Relaxed point defects in Nb3Ru2O10 (P42/mnm)

Each is one defect in a periodic cell, named by the atoms that it adds and removes. Nearby atoms may have rearranged, and its site needn't be the most stable one. Unless it was free, the lattice is the bulk crystal's, which may come from another functional.

One O vacancy (Nb24O79Ru16, net moment 8 μB), relaxed in r2SCAN:
119
Lattice="9.6198 0 0 0 9.6198 0 0 0 14.6363" pbc="T T T"
Nb 4.819 0.005 0.005
O 6.262 1.441 0.02
Nb 0.005 4.819 0.005
O 6.247 6.247 0.029
O 1.441 6.262 0.02
O 8.181 8.181 0.007
O 3.317 3.317 0.083
Nb 4.837 4.837 0.181
O 5.826 3.76 1.427
O 3.76 5.826 1.427
O 8.651 5.819 1.413
O 5.819 8.651 1.413
O 3.755 0.878 1.454
O 8.772 1.025 1.453
O 0.878 3.755 1.454
O 1.025 8.772 1.453
Nb 2.301 2.301 1.616
Nb 7.313 2.331 1.63
Nb 2.331 7.313 1.63
Nb 7.271 7.271 1.685
O 3.346 3.346 2.831
O 6.219 1.374 2.894
O 8.195 3.464 2.898
Ru 4.78 4.78 2.912
O 1.374 6.219 2.894
O 6.215 6.215 2.882
O 3.464 8.195 2.898
O 8.275 8.275 2.919
Ru 9.599 4.828 2.999
Ru 4.828 9.599 2.999
Ru 0.216 0.216 3.073
Ru 2.262 2.262 4.15
Ru 7.2 2.427 4.317
Ru 2.427 7.2 4.317
O 3.721 0.957 4.365
O 8.643 1.119 4.417
O 0.957 3.721 4.365
O 5.763 3.781 4.41
O 3.781 5.763 4.41
Ru 7.226 7.226 4.384
O 1.119 8.643 4.417
O 8.618 5.84 4.452
O 5.84 8.618 4.452
Nb 0.087 0.087 5.647
Nb 4.792 0.033 5.675
Nb 4.7 4.7 5.718
Nb 0.033 4.792 5.675
O 1.464 1.464 5.874
O 6.209 1.455 5.885
O 3.341 3.341 5.907
O 8.171 3.404 5.894
O 1.455 6.209 5.885
O 6.195 6.195 5.887
O 3.404 8.171 5.894
O 8.246 8.246 5.882
Nb 7.212 7.212 7.161
O 3.856 0.951 7.327
O 8.662 0.961 7.31
Nb 7.238 2.4 7.317
O 0.951 3.856 7.327
O 5.757 3.864 7.32
O 3.864 5.757 7.32
O 8.672 5.764 7.286
Nb 2.4 7.238 7.317
O 0.961 8.662 7.31
O 5.764 8.672 7.286
Nb 2.418 2.418 7.453
O 1.372 1.372 8.715
O 6.257 1.416 8.738
O 3.428 3.428 8.747
O 8.183 3.386 8.738
O 1.416 6.257 8.738
O 6.287 6.287 8.748
O 3.386 8.183 8.738
O 8.158 8.158 8.738
Nb 9.607 4.836 8.938
Nb 9.549 9.549 8.937
Nb 4.836 9.607 8.938
Nb 4.889 4.889 8.952
O 3.794 1.004 10.173
O 8.624 0.979 10.236
Ru 2.394 2.394 10.231
O 1.004 3.794 10.173
O 5.851 3.793 10.204
O 8.606 5.836 10.223
O 3.793 5.851 10.204
O 0.979 8.624 10.236
O 5.836 8.606 10.223
Ru 7.221 2.398 10.322
Ru 2.398 7.221 10.322
Ru 7.225 7.225 10.348
Ru 4.809 0.007 11.638
Ru 0.007 4.809 11.638
Ru 4.798 4.798 11.607
O 6.185 1.397 11.743
O 3.4 3.4 11.706
O 8.221 3.441 11.743
O 1.397 6.185 11.743
O 6.181 6.181 11.739
O 3.441 8.221 11.743
Ru 0.011 0.011 11.754
O 1.424 1.424 11.784
O 8.236 8.236 11.805
Nb 2.44 2.44 13.042
Nb 7.135 2.497 13.007
Nb 2.497 7.135 13.007
Nb 7.187 7.187 13.007
O 3.855 0.99 13.228
O 8.592 1.047 13.234
O 5.71 3.846 13.212
O 0.99 3.855 13.228
O 3.846 5.71 13.212
O 8.63 5.771 13.22
O 1.047 8.592 13.234
O 5.771 8.63 13.22
Nb 9.597 9.597 14.487
O 1.442 1.442 14.594
O 8.136 3.375 14.628
O 3.375 8.136 14.628
